Relaxed point defects in Zr9C6Ga2 (P2/m)

Each is one defect in a periodic cell, named by the atoms that it adds and removes. Nearby atoms may have rearranged, and its site needn't be the most stable one. Unless it was free, the lattice is the bulk crystal's, which may come from another functional.

One interstitial He atom (C24Ga8HeZr36), relaxed in r2SCAN with the lattice free:
69
Lattice="5.7042 0 27.7245 0.0752 3.345 -27.7302 -0.1503 0 55.4604" pbc="T T T"
Zr 0.147 3.332 -18.004
C 1.995 3.338 -16.575
C 0.044 3.344 -13.86
Zr 2.007 3.343 -12.563
C 1.919 3.345 -8.377
Zr 0.989 1.67 -7.182
Zr 3.856 3.344 -7.154
Zr 0.971 1.67 -2.611
Zr 3.861 3.342 -2.622
C 0.992 1.67 1.379
C 3.856 3.329 1.375
Zr 1.94 3.341 2.607
Ga 2.93 1.67 4.881
Zr 1.948 3.328 7.148
C 0.974 1.67 8.426
C 3.86 3.332 8.403
Zr 2.827 1.67 9.799
Zr 0.982 1.67 12.553
Zr 3.778 3.342 12.58
C 2.855 1.67 13.875
C -0.031 3.342 13.87
Zr 4.729 1.67 15.2
Zr 1.932 3.343 15.167
C 3.794 3.343 16.588
Zr 2.887 1.67 17.953
C 4.754 1.67 19.315
C 1.844 3.341 19.353
Zr 0.915 1.67 20.565
Zr 3.781 3.342 20.576
Ga 2.866 1.67 22.836
Ga 5.698 3.297 22.824
Zr 0.896 1.67 25.099
Zr 3.786 3.343 25.108
C 1.858 0.002 26.289
C 4.748 1.67 26.295
C 1.858 3.338 26.289
Zr -0.06 0.006 27.705
Zr 2.815 1.67 27.702
Zr -0.06 3.334 27.705
C 0.902 1.67 29.156
Zr 4.753 1.67 30.208
Zr 1.864 3.345 30.338
Ga 5.538 0.241 32.561
Ga 3.125 1.67 32.553
Ga 5.538 3.099 32.561
He 0.933 1.67 33.681
Zr 4.727 1.67 34.966
C 0.892 1.67 36.164
Zr -0.003 0.008 37.457
Zr 2.747 1.67 37.529
C 1.845 0.003 38.886
Zr 0.907 1.67 40.281
Zr 3.703 3.343 40.31
C 2.781 1.67 41.607
Zr 4.654 1.67 42.93
C 3.719 3.342 44.318
Zr 5.586 0 45.747
Zr 2.814 1.67 45.682
Zr 5.586 3.34 45.747
C 4.68 1.67 47.055
Ga 2.729 1.67 50.565
C 4.678 1.67 54.015
Zr 2.749 1.67 55.448
C 3.705 0.011 56.835
Zr 4.676 1.67 58.054
Zr 1.797 0.013 62.608
Zr 4.626 1.67 62.652
C 3.71 0.009 63.864
Ga 5.548 0.044 78.284
